Relaxed structures from a DFT study of C on Si's site near the interface of SiO2 on the polar faces of 4H-SiC

They can include metastable forms and reference structures, such as a clean host or a free molecule. Learned potentials proposed many of the starting structures, and made any amorphous part.

A periodic cell (C92H8O63Si119, charge +1, net moment 1 μB), relaxed in HSE06:
282
Lattice="11.0972 0 0 -0.4268 11.089 0 -0.8096 0.6209 25.9901" pbc="T T T"
C 4.057 4.634 0.508
C 3.166 7.625 0.633
C 7.963 1.048 0.739
C 4.932 1.636 0.656
C 0.967 5.3 0.729
C 6.154 6.863 0.708
C 8.271 9.032 0.71
C 10.85 0.114 0.779
C 1.885 2.381 0.772
C 10.012 3.051 0.802
C 7.031 3.89 0.785
C 9.183 6.067 0.811
C 0.179 8.29 0.813
C 5.304 9.819 0.787
C 2.316 10.561 0.769
Si 3.626 2.899 1.236
Si 2.749 5.851 1.169
Si 5.734 5.129 1.291
Si 7.852 7.321 1.348
Si 4.874 8.086 1.33
Si 1.892 8.819 1.344
Si 7.033 10.329 1.271
Si 1.458 0.662 1.388
Si 6.595 2.176 1.355
Si 0.605 3.579 1.392
Si 8.736 4.319 1.395
Si -0.228 6.584 1.44
Si 9.979 9.5 1.382
Si 4.033 11.045 1.363
Si 9.632 1.365 1.506
C 2.747 5.841 3.125
C 6.593 2.152 3.244
C 3.619 2.899 3.169
C 5.727 5.11 3.195
C 7.876 7.318 3.233
C 4.876 8.073 3.216
C 1.902 8.804 3.234
C 7.034 10.315 3.193
C 4.035 11.038 3.244
C 1.468 0.668 3.27
C 9.601 1.388 3.343
C 0.618 3.608 3.272
C 8.734 4.357 3.269
C -0.223 6.571 3.296
C 9.998 9.521 3.267
Si 5.309 3.387 3.84
Si 2.34 4.125 3.82
Si 7.436 5.595 3.848
Si 4.445 6.338 3.808
Si 1.496 7.071 3.846
Si 6.594 8.574 3.82
Si 6.171 0.43 3.858
Si 3.184 1.179 3.854
Si 0.209 1.895 3.924
Si 8.297 2.634 3.891
Si 10.444 4.843 3.892
Si 9.58 7.803 3.886
Si 3.603 9.31 3.851
Si 0.617 10.025 3.878
Si 8.725 10.75 3.899
C 5.312 3.381 5.747
C 2.343 4.124 5.738
C 7.44 5.597 5.745
C 4.451 6.339 5.713
C 1.492 7.072 5.748
C 6.594 8.568 5.721
C 3.604 9.307 5.745
C 6.17 0.418 5.756
C 3.185 1.171 5.762
C 0.2 1.897 5.801
C 8.296 2.633 5.774
C 10.441 4.849 5.774
C 9.583 7.807 5.773
C 0.621 10.028 5.778
C 8.724 10.754 5.785
Si 5.728 5.113 6.345
Si 7.861 7.328 6.348
Si 4.884 8.066 6.312
Si 1.482 0.668 6.399
Si 9.577 1.396 6.385
Si 6.586 2.14 6.375
Si 3.614 2.89 6.383
Si 0.639 3.629 6.379
Si 8.726 4.362 6.369
Si 2.762 5.843 6.368
Si -0.219 6.577 6.368
Si 1.909 8.797 6.374
Si 10.011 9.53 6.396
Si 7.014 10.277 6.384
Si 4.038 11.024 6.377
C 5.722 5.119 8.243
C -0.216 6.585 8.249
C 7.855 7.339 8.238
C 4.887 8.064 8.194
C 1.481 0.671 8.291
C 9.573 1.392 8.261
C 6.58 2.131 8.263
C 3.616 2.879 8.286
C 0.645 3.632 8.261
C 8.727 4.363 8.251
C 2.763 5.843 8.281
C 1.916 8.796 8.279
C 10.017 9.535 8.285
C 7.012 10.277 8.292
C 4.038 11.013 8.29
Si 10.037 3.11 8.848
Si 6.99 3.866 8.834
Si 9.155 6.12 8.825
Si 6.148 6.848 8.828
Si 7.869 0.919 8.916
Si 4.887 1.644 8.939
Si 1.909 2.403 8.921
Si 4.032 4.599 8.91
Si 1.051 5.353 8.908
Si 3.212 7.571 8.851
Si 0.207 8.299 8.899
Si 8.305 9.049 8.899
Si 5.306 9.758 8.863
Si 2.33 10.527 8.91
Si -0.664 11.27 8.905
C 10.043 3.105 10.709
C 6.958 3.892 10.686
C 9.116 6.15 10.676
C 7.843 0.896 10.826
C 1.905 2.414 10.825
C 4.034 4.582 10.814
C 1.075 5.38 10.815
C 5.986 7.005 10.8
C 3.438 7.633 10.828
C 0.252 8.291 10.789
C 8.322 9.053 10.792
C 5.253 9.528 10.847
C 2.322 10.533 10.796
C -0.669 11.281 10.793
C 4.89 1.594 10.867
C 4.895 8.052 10.969
Si 8.719 4.371 11.094
Si 1.466 0.685 11.405
Si 5.72 5.139 11.389
Si 2.824 5.855 11.449
Si -0.264 6.576 11.397
Si 7.832 7.355 11.399
Si 1.971 8.816 11.421
Si 10.047 9.547 11.391
Si 7.011 10.218 11.45
Si 9.575 1.421 11.454
Si 6.594 2.171 11.452
Si 3.601 2.87 11.501
Si 0.61 3.636 11.456
Si 4.01 10.926 11.49
C 8.735 4.348 12.815
C 1.477 0.682 13.256
C 5.812 5.104 13.265
C 2.796 5.869 13.342
C -0.283 6.537 13.29
C 7.886 7.284 13.293
C 1.901 8.796 13.291
C 10.024 9.56 13.25
C 7.016 10.272 13.337
C 9.582 1.458 13.423
C 6.621 2.183 13.372
C 0.564 3.633 13.402
C 4.02 10.973 13.405
C 3.584 2.923 13.453
Si 10.192 4.797 13.842
Si 7.637 5.444 13.796
Si 9.604 7.821 13.842
C 4.925 8.075 13.791
Si 8.355 2.888 13.872
Si 1.427 7.073 13.888
Si 0.621 10.05 13.874
Si 8.741 10.78 13.924
Si 6.169 0.436 13.971
Si 3.159 1.151 13.957
Si 0.228 1.877 13.992
Si 5.35 3.416 13.954
Si 2.247 4.201 14.033
Si 4.545 6.278 13.972
Si 6.699 8.544 14.051
Si 3.526 9.252 14.123
C 8.718 4.413 15.132
H 1.283 7.134 15.337
O 9.589 7.957 15.469
O 0.662 10.217 15.512
O 6.062 0.457 15.582
O 2.954 1.019 15.582
O 0.439 1.66 15.646
O 5.522 3.601 15.581
O 1.997 4.495 15.642
O 4.759 6.092 15.589
O 8.781 10.527 15.552
O 7.07 8.579 15.658
O 3.227 9.001 15.726
Si 1.531 0.536 16.22
H 8.702 4.45 16.217
Si 8.571 9.026 16.157
Si 5.173 4.851 16.549
H 10.403 1.796 17.094
Si 2.394 5.114 17.101
O 2.445 6.729 17.1
Si 6.215 0.771 17.152
Si 3.038 8.24 17.166
O 7.457 1.782 17.322
O 3.857 4.507 17.413
O 4.889 1.501 17.74
O 6.257 5.229 17.671
O 8.841 8.966 17.718
O 4.517 8.199 17.798
O 1.234 11.465 17.813
O 10.02 1.556 17.946
O 6.045 10.424 17.861
O 2.028 9.047 18.131
O 1.488 4.562 18.318
Si 8.611 2.166 18.39
O 8.715 3.789 18.508
Si 5.573 9.079 18.634
O 8.95 6.489 18.711
Si 8.409 8.001 18.942
O 6.797 8.093 18.993
Si 1.459 10.313 18.966
Si 4.54 2.219 19.158
O 2.975 2.59 19.291
Si 5.872 5.031 19.276
O 5.456 3.489 19.466
Si 8.697 5.082 19.487
Si 1.87 3.699 19.654
H 4.831 5.952 19.723
O 0.045 10.056 19.682
O 8.177 1.466 19.78
O 4.868 9.545 19.995
O 7.223 5.234 20.139
O 0.517 3 20.197
O 2.509 10.65 20.17
O 4.961 1.144 20.273
O 9.037 8.599 20.287
O 9.789 4.86 20.645
Si 4.059 10.753 20.674
Si 10.075 9.701 20.842
O 2.422 4.662 20.864
Si 8.663 1.176 21.288
Si -0.52 3.603 21.298
O 9.228 10.984 21.337
O 9.527 2.474 21.743
O 1.054 6.704 21.763
O -0.243 9.021 22.087
O 7.336 0.951 22.207
Si 1.652 5.251 22.169
O 4.518 10.677 22.224
O 0.413 4.223 22.489
Si 0.195 7.637 22.766
Si 5.62 11.53 23.067
O 9.974 6.791 23.222
O 2.537 5.499 23.502
O 5.218 1.565 23.847
O 8.829 4.463 24.128
O 1.146 7.918 24.053
O 4.119 3.702 24.239
O 9.757 2.034 24.34
O 5.076 5.996 24.323
O 3.934 8.188 24.284
O 6.676 8.249 24.3
O 2.38 10.12 24.35
O 6.168 10.656 24.299
O 2.621 1.589 24.385
O 8.712 10.378 24.359
O -0.002 11.25 24.352
Si 9.592 5.877 24.488
Si 3.679 5.176 24.606
Si 4.076 2.206 24.759
Si 5.316 7.518 24.828
Si 2.438 8.565 24.772
Si 7.314 9.676 24.843
Si 1.497 11.325 24.915
Si 9.631 11.63 24.903
Si 8.796 3.123 25.066
O -0.1 5.663 25.311
O 7.445 2.146 25.357
O 8.557 6.766 25.372
H 0.993 3.01 25.668
H 6.253 4.498 25.681
H -0.652 8.865 25.709
H 4.465 10.452 25.684

A periodic cell (C92H8O63Si119), relaxed in HSE06:
282
Lattice="11.0972 0 0 -0.4268 11.089 0 -0.8096 0.6209 25.9901" pbc="T T T"
C 4.058 4.633 0.521
C 3.166 7.624 0.644
C 4.937 1.633 0.666
C 0.969 5.3 0.743
C 6.154 6.863 0.721
C 8.272 9.033 0.719
C 10.851 0.114 0.79
C 7.965 1.048 0.753
C 1.888 2.38 0.784
C 10.015 3.051 0.814
C 7.032 3.89 0.799
C 9.185 6.068 0.822
C 0.181 8.29 0.826
C 5.306 9.817 0.799
C 2.318 10.561 0.781
Si 2.751 5.851 1.189
Si 3.629 2.896 1.253
Si 5.735 5.129 1.311
Si 4.874 8.086 1.348
Si 7.034 10.328 1.291
Si 1.46 0.661 1.405
Si 6.597 2.176 1.373
Si 0.608 3.579 1.408
Si 8.737 4.32 1.41
Si 7.853 7.322 1.364
Si 1.894 8.818 1.362
Si 9.98 9.5 1.398
Si 4.035 11.043 1.381
Si 9.634 1.365 1.521
Si -0.226 6.585 1.456
C 2.749 5.842 3.14
C 3.621 2.897 3.181
C 5.726 5.111 3.21
C 7.875 7.319 3.246
C 4.876 8.072 3.231
C 1.904 8.804 3.248
C 7.034 10.313 3.208
C 1.469 0.666 3.283
C 6.593 2.151 3.257
C 0.62 3.608 3.284
C 8.735 4.357 3.28
C -0.222 6.571 3.308
C 9.998 9.521 3.279
C 4.035 11.036 3.258
C 9.602 1.387 3.354
Si 2.342 4.126 3.839
Si 4.446 6.34 3.835
Si 6.591 8.572 3.846
Si 6.17 0.428 3.878
Si 3.187 1.177 3.875
Si 0.211 1.894 3.939
Si 8.298 2.633 3.906
Si 5.309 3.389 3.86
Si 10.445 4.843 3.907
Si 7.435 5.595 3.868
Si 1.497 7.071 3.867
Si 9.579 7.803 3.905
Si 3.605 9.307 3.877
Si 0.619 10.023 3.898
Si 8.724 10.749 3.918
C 4.451 6.343 5.735
C 6.589 8.566 5.742
C 6.169 0.416 5.769
C 3.187 1.17 5.777
C 0.201 1.895 5.811
C 8.296 2.631 5.783
C 5.313 3.384 5.76
C 2.345 4.127 5.751
C 10.442 4.848 5.783
C 7.439 5.596 5.758
C 1.493 7.072 5.762
C 9.579 7.805 5.786
C 3.606 9.304 5.768
C 0.623 10.025 5.792
C 8.72 10.752 5.798
Si 1.483 0.666 6.417
Si 9.577 1.394 6.398
Si 6.584 2.139 6.389
Si 3.614 2.892 6.401
Si 0.64 3.629 6.393
Si 8.726 4.361 6.382
Si 5.727 5.117 6.376
Si 2.764 5.848 6.4
Si -0.219 6.577 6.382
Si 7.856 7.327 6.378
Si 4.883 8.066 6.365
Si 1.912 8.793 6.407
Si 10.01 9.529 6.412
Si 7.009 10.274 6.414
Si 4.04 11.02 6.409
C 4.885 8.064 8.242
C 1.48 0.669 8.303
C 9.573 1.39 8.268
C 6.579 2.13 8.268
C 3.615 2.881 8.296
C 0.645 3.631 8.269
C 8.728 4.359 8.255
C 5.722 5.126 8.263
C 2.764 5.851 8.303
C -0.216 6.582 8.255
C 7.847 7.335 8.256
C 1.919 8.79 8.301
C 10.015 9.533 8.293
C 7.003 10.274 8.31
C 4.041 11.009 8.309
Si 6.986 3.866 8.84
Si 9.152 6.119 8.829
Si 7.866 0.916 8.922
Si 4.885 1.643 8.948
Si 1.909 2.401 8.933
Si 10.037 3.107 8.855
Si 4.032 4.605 8.928
Si 1.054 5.353 8.919
Si 6.133 6.86 8.919
Si 3.227 7.575 8.948
Si 0.206 8.298 8.909
Si 8.299 9.047 8.913
Si 2.332 10.522 8.927
Si -0.665 11.266 8.916
Si 5.298 9.743 8.953
C 10.047 3.097 10.713
C 6.966 3.879 10.686
C 9.127 6.134 10.673
C 7.849 0.908 10.826
C 1.906 2.41 10.834
C 4.033 4.593 10.828
C 1.064 5.369 10.823
C 6.019 6.971 10.845
C 0.229 8.287 10.793
C 8.31 9.048 10.8
C 2.324 10.526 10.809
C -0.67 11.274 10.803
C 4.887 1.612 10.87
C 3.391 7.621 10.884
C 5.261 9.576 10.887
Si 8.722 4.361 11.091
Si 1.47 0.675 11.411
Si 5.742 5.139 11.385
Si -0.27 6.568 11.398
Si 7.831 7.324 11.385
C 4.901 8.056 11.436
Si 1.951 8.795 11.421
Si 10.031 9.539 11.399
Si 6.993 10.237 11.436
Si 9.574 1.417 11.456
Si 6.595 2.173 11.453
Si 3.602 2.881 11.505
Si 0.608 3.631 11.459
Si 2.804 5.869 11.458
Si 4.028 10.94 11.484
C 8.737 4.335 12.812
C 5.816 5.079 13.249
C 4.91 8.046 13.155
C 1.473 0.676 13.265
C -0.292 6.531 13.294
C 7.896 7.265 13.263
C 1.874 8.795 13.284
C 10.018 9.554 13.265
C 7.015 10.279 13.31
C 9.576 1.449 13.428
C 6.615 2.18 13.381
C 0.56 3.627 13.408
C 2.782 5.857 13.354
C 4.019 10.973 13.395
C 3.581 2.916 13.461
Si 10.188 4.792 13.842
Si 7.632 5.436 13.778
Si 4.558 6.316 13.847
Si 9.584 7.81 13.836
Si 8.35 2.881 13.872
Si 1.418 7.072 13.884
Si 6.642 8.519 13.88
Si 3.575 9.195 13.95
Si 0.62 10.043 13.881
Si 8.721 10.768 13.919
Si 6.167 0.426 13.955
Si 3.161 1.14 13.958
Si 0.22 1.871 13.987
Si 5.345 3.422 13.952
Si 2.245 4.196 14.037
C 8.711 4.41 15.127
H 1.25 7.152 15.33
O 4.825 6.235 15.483
O 9.489 7.928 15.463
O 6.928 8.55 15.525
O 0.68 10.208 15.525
O 8.696 10.494 15.545
O 6.065 0.442 15.57
O 2.951 1.024 15.587
O 0.42 1.653 15.645
O 5.508 3.677 15.575
O 3.418 8.882 15.573
O 1.985 4.493 15.651
Si 8.419 8.982 16.091
Si 1.525 0.545 16.21
H 8.69 4.454 16.212
Si 5.195 4.988 16.472
Si 6.218 0.738 17.134
H 10.393 1.76 17.087
Si 2.399 5.167 17.073
O 2.433 6.781 17.055
Si 3.109 8.257 17.058
O 7.439 1.772 17.322
O 3.893 4.643 17.363
O 6.275 5.337 17.616
O 4.876 1.435 17.73
O 8.681 8.926 17.658
O 1.632 0.425 17.812
O 4.544 8.184 17.781
O 6.075 10.395 17.848
O 10.006 1.542 17.944
O 2.126 9.15 17.988
O 1.524 4.626 18.319
Si 8.597 2.156 18.379
O 8.707 3.777 18.497
Si 5.575 9.069 18.637
O 8.94 6.475 18.698
Si 8.37 7.978 18.921
Si 1.493 10.328 18.905
Si 4.554 2.226 19.11
O 6.763 8.065 19.07
O 2.998 2.635 19.242
Si 5.872 5.054 19.203
O 5.495 3.493 19.333
Si 8.684 5.069 19.474
Si 1.895 3.735 19.635
O 0.095 9.986 19.631
H 4.814 5.93 19.693
O 8.169 1.465 19.779
O 4.857 9.578 19.975
O 7.205 5.23 20.107
O 2.516 10.675 20.133
O 0.537 3.03 20.163
O 9.058 8.593 20.229
O 4.955 1.193 20.277
O 9.769 4.844 20.642
Si 4.06 10.791 20.655
Si -0.991 9.679 20.788
O 2.447 4.663 20.872
Si 8.687 1.157 21.27
Si -0.507 3.598 21.276
O 9.264 10.971 21.279
O 9.566 2.446 21.725
O 1.062 6.694 21.766
O -0.239 9.003 22.056
O 7.368 0.931 22.206
Si 1.663 5.243 22.174
O 4.524 10.702 22.206
O 0.42 4.214 22.474
Si 0.2 7.633 22.763
Si 5.634 11.534 23.062
O 9.981 6.788 23.229
O 2.537 5.488 23.515
O 5.234 1.572 23.845
O 1.15 7.925 24.047
O 8.837 4.463 24.139
O 9.757 2.034 24.347
O 4.126 3.7 24.252
O 5.073 5.997 24.333
O 3.934 8.188 24.294
O 6.676 8.248 24.314
O 6.167 10.651 24.292
O 2.636 1.582 24.392
O 2.381 10.119 24.36
O 8.713 10.381 24.367
O 0.002 11.255 24.363
Si 9.597 5.878 24.5
Si 3.679 5.173 24.623
Si 4.09 2.202 24.769
Si 5.315 7.517 24.845
Si 2.438 8.565 24.784
Si 7.313 9.678 24.854
Si 1.502 11.326 24.93
Si 9.633 11.632 24.917
Si 8.799 3.123 25.08
O -0.094 5.67 25.321
O 7.449 2.145 25.369
O 8.56 6.766 25.381
H 0.996 3.008 25.68
H 6.253 4.497 25.695
H -0.65 8.866 25.722
H 4.467 10.45 25.697

A periodic cell (C92H8O63Si119, charge -1, net moment 1 μB), relaxed in HSE06:
282
Lattice="11.0972 0 0 -0.4268 11.089 0 -0.8096 0.6209 25.9901" pbc="T T T"
C 4.057 4.634 0.504
C 3.165 7.625 0.63
C 7.962 1.048 0.736
C 4.933 1.635 0.651
C 0.967 5.299 0.727
C 6.153 6.863 0.703
C 8.27 9.032 0.705
C 10.849 0.113 0.774
C 1.885 2.381 0.767
C 10.013 3.052 0.797
C 7.031 3.89 0.78
C 9.182 6.067 0.808
C 0.179 8.289 0.807
C 5.304 9.819 0.781
C 2.316 10.561 0.766
Si 3.626 2.898 1.239
Si 2.748 5.851 1.175
Si 5.734 5.128 1.295
Si 4.874 8.087 1.333
Si 1.891 8.818 1.348
Si 7.032 10.329 1.276
Si 1.458 0.662 1.39
Si 6.596 2.176 1.357
Si 0.605 3.579 1.395
Si 8.735 4.32 1.398
Si -0.228 6.584 1.441
Si 7.852 7.321 1.351
Si 9.979 9.499 1.383
Si 4.033 11.045 1.366
Si 9.631 1.365 1.507
C 2.748 5.841 3.12
C 6.594 2.152 3.238
C 3.62 2.898 3.161
C 5.727 5.11 3.19
C 7.876 7.319 3.228
C 4.876 8.073 3.21
C 1.902 8.805 3.229
C 7.034 10.315 3.188
C 4.035 11.038 3.238
C 1.467 0.668 3.264
C 9.601 1.388 3.337
C 0.618 3.608 3.267
C 8.735 4.357 3.265
C -0.223 6.571 3.29
C 9.997 9.521 3.259
Si 5.309 3.386 3.845
Si 2.341 4.124 3.824
Si 4.446 6.339 3.816
Si 6.593 8.573 3.828
Si 6.171 0.43 3.864
Si 3.184 1.179 3.859
Si 0.21 1.895 3.928
Si 8.297 2.633 3.896
Si 10.444 4.844 3.897
Si 7.436 5.595 3.854
Si 1.496 7.071 3.852
Si 9.581 7.804 3.89
Si 3.604 9.309 3.859
Si 0.617 10.026 3.883
Si 8.725 10.75 3.903
C 5.313 3.379 5.738
C 2.344 4.122 5.729
C 7.441 5.597 5.739
C 4.452 6.34 5.707
C 1.493 7.072 5.742
C 6.593 8.567 5.715
C 3.606 9.306 5.74
C 6.171 0.417 5.75
C 3.184 1.173 5.755
C 0.201 1.897 5.797
C 8.296 2.632 5.771
C 10.443 4.849 5.77
C 9.586 7.807 5.765
C 0.62 10.03 5.77
C 8.726 10.754 5.777
Si 4.885 8.066 6.339
Si 1.483 0.667 6.407
Si 9.577 1.395 6.392
Si 6.585 2.138 6.382
Si 3.614 2.891 6.39
Si 0.641 3.629 6.386
Si 8.726 4.363 6.376
Si 5.727 5.112 6.354
Si 2.765 5.842 6.377
Si -0.217 6.579 6.375
Si 7.863 7.331 6.357
Si 1.91 8.799 6.383
Si 10.012 9.53 6.404
Si 7.016 10.275 6.394
Si 4.037 11.023 6.387
C 8.729 4.363 8.247
C 5.723 5.115 8.227
C -0.213 6.584 8.245
C 7.86 7.339 8.223
C 4.889 8.064 8.202
C 1.483 0.67 8.29
C 9.575 1.392 8.259
C 6.582 2.13 8.26
C 3.618 2.882 8.284
C 0.646 3.632 8.258
C 2.764 5.84 8.265
C 1.914 8.799 8.263
C 10.016 9.534 8.283
C 7.016 10.277 8.277
C 4.037 11.016 8.274
Si 6.985 3.869 8.839
Si 9.153 6.126 8.829
Si 7.868 0.911 8.921
Si 4.886 1.639 8.944
Si 1.913 2.402 8.926
Si 10.038 3.111 8.852
Si 4.037 4.608 8.917
Si 1.06 5.355 8.912
Si 6.152 6.846 8.865
Si 3.211 7.57 8.888
Si 0.213 8.301 8.904
Si 8.297 9.046 8.907
Si 5.307 9.761 8.903
Si 2.338 10.52 8.917
Si -0.662 11.268 8.91
C 10.047 3.104 10.707
C 6.961 3.892 10.686
C 9.12 6.149 10.675
C 7.848 0.896 10.825
C 1.911 2.411 10.823
C 4.041 4.595 10.818
C 1.077 5.377 10.812
C 6.015 6.979 10.768
C 3.404 7.622 10.793
C 0.249 8.292 10.787
C 8.311 9.049 10.796
C 5.263 9.562 10.813
C 2.333 10.524 10.799
C -0.664 11.278 10.792
C 4.891 1.599 10.863
C 4.897 8.049 11.035
Si 8.719 4.373 11.092
Si 1.479 0.674 11.407
Si 6.597 2.171 11.447
Si 5.736 5.167 11.405
Si -0.262 6.575 11.394
Si 7.808 7.34 11.411
Si 1.987 8.79 11.43
Si 10.038 9.539 11.391
Si 9.576 1.418 11.452
Si 3.611 2.881 11.498
Si 0.617 3.639 11.454
Si 2.83 5.887 11.458
Si 6.981 10.213 11.462
Si 4.038 10.911 11.497
C 8.739 4.349 12.812
C 10.026 9.56 13.248
C 1.483 0.679 13.258
C 5.813 5.108 13.288
C -0.281 6.537 13.287
C 7.888 7.285 13.309
C 1.907 8.795 13.302
C 9.588 1.458 13.418
C 6.624 2.183 13.367
C 3.589 2.921 13.449
C 0.573 3.634 13.402
C 2.803 5.872 13.351
C 7.021 10.273 13.351
C 4.023 10.971 13.413
Si 10.197 4.799 13.834
Si 7.636 5.45 13.792
Si 9.598 7.818 13.837
C 4.929 8.079 13.758
Si 8.357 2.887 13.861
Si 5.354 3.421 13.948
Si 1.437 7.073 13.884
Si 0.631 10.038 13.87
Si 8.736 10.776 13.918
Si 6.17 0.429 13.961
Si 3.173 1.143 13.951
Si 0.233 1.877 13.984
Si 2.263 4.212 14.024
Si 4.568 6.354 13.987
Si 6.626 8.526 14.055
Si 3.584 9.196 14.12
C 8.727 4.407 15.125
H 1.274 7.116 15.334
O 9.617 7.965 15.469
O 0.643 10.222 15.513
O 6.066 0.481 15.582
O 2.952 1.033 15.584
O 0.434 1.662 15.649
O 5.521 3.545 15.59
O 2.01 4.475 15.648
O 4.713 6.02 15.609
O 8.803 10.541 15.554
O 7.094 8.587 15.668
O 3.155 9.041 15.744
Si 8.585 9.032 16.136
Si 1.532 0.535 16.203
H 8.714 4.443 16.21
Si 5.16 4.798 16.542
Si 6.207 0.791 17.14
H 10.394 1.761 17.061
Si 2.412 5.103 17.092
O 2.456 6.716 17.125
Si 3.023 8.244 17.145
O 7.45 1.802 17.336
O 3.858 4.464 17.448
O 4.888 1.526 17.75
O 6.254 5.175 17.671
O 8.865 8.978 17.709
O 4.504 8.216 17.79
O 1.241 11.454 17.805
O 10.026 1.572 17.934
O 6.033 10.454 17.873
O 2.014 9.015 18.161
O 1.49 4.559 18.316
Si 8.617 2.175 18.381
O 8.725 3.794 18.529
Si 5.567 9.09 18.61
O 8.947 6.5 18.719
Si 8.409 8.02 18.918
O 6.798 8.11 18.972
Si 1.46 10.305 18.953
Si 4.531 2.224 19.168
O 2.961 2.574 19.323
Si 5.858 5.026 19.267
O 5.431 3.495 19.526
Si 8.684 5.095 19.49
Si 1.863 3.701 19.648
H 4.829 5.966 19.703
O 0.046 10.074 19.691
O 8.193 1.469 19.778
O 4.878 9.539 19.994
O 7.209 5.242 20.136
O 0.502 3.015 20.198
O 2.51 10.645 20.166
O 4.961 1.14 20.276
O 9.028 8.614 20.278
O 9.77 4.877 20.663
Si 4.061 10.745 20.661
Si 10.071 9.708 20.834
O 2.415 4.66 20.867
Si 8.665 1.182 21.284
Si -0.533 3.617 21.297
O 9.229 10.99 21.349
O 9.522 2.482 21.749
O 1.051 6.706 21.764
O -0.253 9.019 22.083
O 7.334 0.957 22.201
Si 1.647 5.251 22.169
O 4.518 10.671 22.218
O 0.403 4.23 22.492
Si 0.19 7.639 22.764
Si 5.616 11.53 23.056
O 9.971 6.792 23.221
O 2.533 5.498 23.503
O 5.214 1.565 23.838
O 1.143 7.923 24.048
O 8.831 4.46 24.123
O 4.116 3.701 24.234
O 9.758 2.033 24.338
O 5.071 5.997 24.316
O 3.93 8.187 24.28
O 6.67 8.253 24.295
O 2.377 10.12 24.346
O 6.168 10.659 24.289
O -0.003 11.251 24.348
O 2.622 1.586 24.38
O 8.71 10.379 24.355
Si 9.59 5.876 24.487
Si 3.676 5.176 24.608
Si 4.076 2.206 24.758
Si 5.313 7.518 24.829
Si 2.435 8.566 24.774
Si 7.31 9.679 24.843
Si 1.496 11.325 24.917
Si 9.63 11.63 24.905
Si 8.796 3.122 25.066
O -0.1 5.667 25.306
O 7.445 2.147 25.35
O 8.55 6.76 25.366
H 0.991 3.011 25.663
H 6.254 4.497 25.677
H -0.652 8.865 25.703
H 4.465 10.453 25.679
